Relaxed crystal structures

SrSnBi2 (I-42d), relaxed in r2SCAN+rVV10:
{"group": "I-42d", "cell": {"a": 8.231, "c": 9.02}, "sites": [["Sn", "4a", 0, 0, 0], ["Sr", "4b", 0, 0, 0.5], ["Bi", "8d", 0.1989, 0.25, 0.125]]}

PdSnTe2 (I-42d), relaxed in r2SCAN+rVV10:
{"group": "I-42d", "cell": {"a": 8.037, "c": 6.232}, "sites": [["Pd", "4a", 0, 0, 0], ["Sn", "4b", 0, 0, 0.5], ["Te", "8d", 0.2021, 0.25, 0.125]]}

CdSnTe2 (I-42d), relaxed in r2SCAN+rVV10:
{"group": "I-42d", "cell": {"a": 7.721, "c": 9.12}, "sites": [["Cd", "4a", 0, 0, 0], ["Sn", "4b", 0, 0, 0.5], ["Te", "8d", 0.2257, 0.25, 0.125]]}

NbGaSn2 (I-42d), relaxed in r2SCAN+rVV10:
{"group": "I-42d", "cell": {"a": 7.816, "c": 5.759}, "sites": [["Ga", "4a", 0, 0, 0], ["Nb", "4b", 0, 0, 0.5], ["Sn", "8d", 0.2469, 0.25, 0.125]]}

SrSnSb2 (I-42d), relaxed in r2SCAN+rVV10:
{"group": "I-42d", "cell": {"a": 7.969, "c": 9.166}, "sites": [["Sn", "4a", 0, 0, 0], ["Sr", "4b", 0, 0, 0.5], ["Sb", "8d", 0.1966, 0.25, 0.125]]}

SrSnSb2 (I-42d), relaxed in r2SCAN:
{"group": "I-42d", "cell": {"a": 7.949, "c": 9.517}, "sites": [["Sn", "4a", 0, 0, 0], ["Sr", "4b", 0, 0, 0.5], ["Sb", "8d", 0.1961, 0.25, 0.125]]}

BaSnSb2 (I-42d), relaxed in r2SCAN+rVV10:
{"group": "I-42d", "cell": {"a": 8.28, "c": 8.756}, "sites": [["Sn", "4a", 0, 0, 0], ["Ba", "4b", 0, 0, 0.5], ["Sb", "8d", 0.1833, 0.25, 0.125]]}

CaSnBi2 (I-42d), relaxed in r2SCAN+rVV10:
{"group": "I-42d", "cell": {"a": 7.754, "c": 10.267}, "sites": [["Sn", "4a", 0, 0, 0], ["Ca", "4b", 0, 0, 0.5], ["Bi", "8d", 0.2164, 0.25, 0.125]]}
